Relaxed structures: LaZr2Sn

Films of LaZr2Sn with (001) faces were cut to different thicknesses. Each has the bulk's composition, and bare surfaces. Indices refer to the conventional cell of the ordered crystal (Cmcm). The in-plane lattice was held at the bulk's, and all atoms relaxed.

LaZr2Sn (Cmcm), relaxed in PBEsol:
{"group": "Cmcm", "cell": {"a": 4.419, "b": 21.973, "c": 4.39}, "sites": [["La", "4c", 0, 0.193, 0.25], ["Sn", "4c", 0, 0.3491, 0.25], ["Zr", "4c", 0, 0.0508, 0.75], ["Zr", "4c", 0, 0.4497, 0.75]]}

The (001) surface of LaZr2Sn (Cmcm), 4.4 Å film, relaxed in PBEsol:
8
Lattice="11.2071 -0.0017 0 -0.8705 4.3321 0 0 0 15.1923" pbc="T T F"
La 3.968 0.797 6.557
Sn 7.499 1.507 6.55
Zr 0.593 2.373 6.595
Zr 9.12 4.086 6.609
Zr 1.217 0.244 8.584
Zr 9.744 1.958 8.597
Sn 2.838 2.824 8.642
La 6.369 3.533 8.635

The (001) surface of LaZr2Sn (Cmcm), 6.6 Å film, relaxed in PBEsol:
12
Lattice="11.2071 -0.0017 0 -0.8705 4.3321 0 0 0 17.3845" pbc="T T F"
Sn 7.596 1.526 6.42
La 4.003 0.804 6.471
Zr 9.144 4.091 6.641
Zr 0.669 2.388 6.76
Zr 1.266 0.254 8.692
Zr 9.64 1.937 8.692
Sn 2.969 2.85 8.692
La 6.224 3.504 8.692
Zr 0.669 2.388 10.624
Zr 9.144 4.091 10.744
La 4.003 0.804 10.914
Sn 7.596 1.526 10.965

The (001) surface of LaZr2Sn (Cmcm), 8.8 Å film, relaxed in PBEsol:
16
Lattice="11.2071 -0.0017 0 -0.8705 4.3321 0 0 0 19.5768" pbc="T T F"
La 3.965 0.797 6.403
Sn 7.471 1.501 6.503
Zr 0.493 2.353 6.722
Zr 8.983 4.059 6.712
Sn 2.852 2.827 8.557
Zr 1.108 0.223 8.674
La 6.145 3.488 8.711
Zr 9.56 1.921 8.794
Zr 0.777 2.41 10.783
La 4.191 0.842 10.866
Zr 9.229 4.108 10.903
Sn 7.484 1.504 11.02
Zr 1.353 0.272 12.864
Zr 9.844 1.978 12.855
Sn 2.866 2.829 13.074
La 6.372 3.534 13.174
